Relaxed surfaces of HfZrC2 (P4/mmm)

Miller indices refer to the conventional cell with roughly a = 3.3 Å, c = 4.7 Å. A slab's termination, or an adsorbate's site, needn't be the most stable one. Unless it was free, the lattice is the bulk crystal's, which may come from another functional.

A (001) slab (6 C, 3 Hf and 3 Zr atoms), relaxed in r2SCAN with the first 4 atoms held:
12
Lattice="3.3064 0 0 0 3.3064 0 0 0 26.6905" pbc="T T F"
Hf 0 0 12.176
C 1.653 1.653 12.176
C 0 0 14.514
Zr 1.653 1.653 14.514
C 1.653 1.653 7.503
Hf 0 0 7.595
C 0 0 9.82
Zr 1.653 1.653 9.863
Hf 0 0 16.83
C 1.653 1.653 16.869
Zr 1.653 1.653 19.108
C 0 0 19.159

A (110) slab (14 C, 7 Hf and 7 Zr atoms), relaxed in r2SCAN:
28
Lattice="4.6762 0 0 0 4.6759 0 0 0 29.0278" pbc="T T F"
C 0 0 7.53
C 2.338 2.338 7.497
Zr 2.338 0 7.559
Hf 0 2.338 7.61
C 2.338 0 9.812
C 0 2.338 9.823
Hf 0 0 9.861
Zr 2.338 2.338 9.859
C 0 0 12.168
Zr 2.338 0 12.18
Hf 0 2.338 12.186
C 2.338 2.338 12.164
Hf 0 0 14.514
C 2.338 0 14.514
C 0 2.338 14.514
Zr 2.338 2.338 14.514
Zr 2.338 0 16.848
Hf 0 2.338 16.842
C 0 0 16.859
C 2.338 2.338 16.864
Hf 0 0 19.167
C 2.338 0 19.215
C 0 2.338 19.204
Zr 2.338 2.338 19.169
Hf 0 2.338 21.418
C 0 0 21.498
Zr 2.338 0 21.468
C 2.338 2.338 21.531
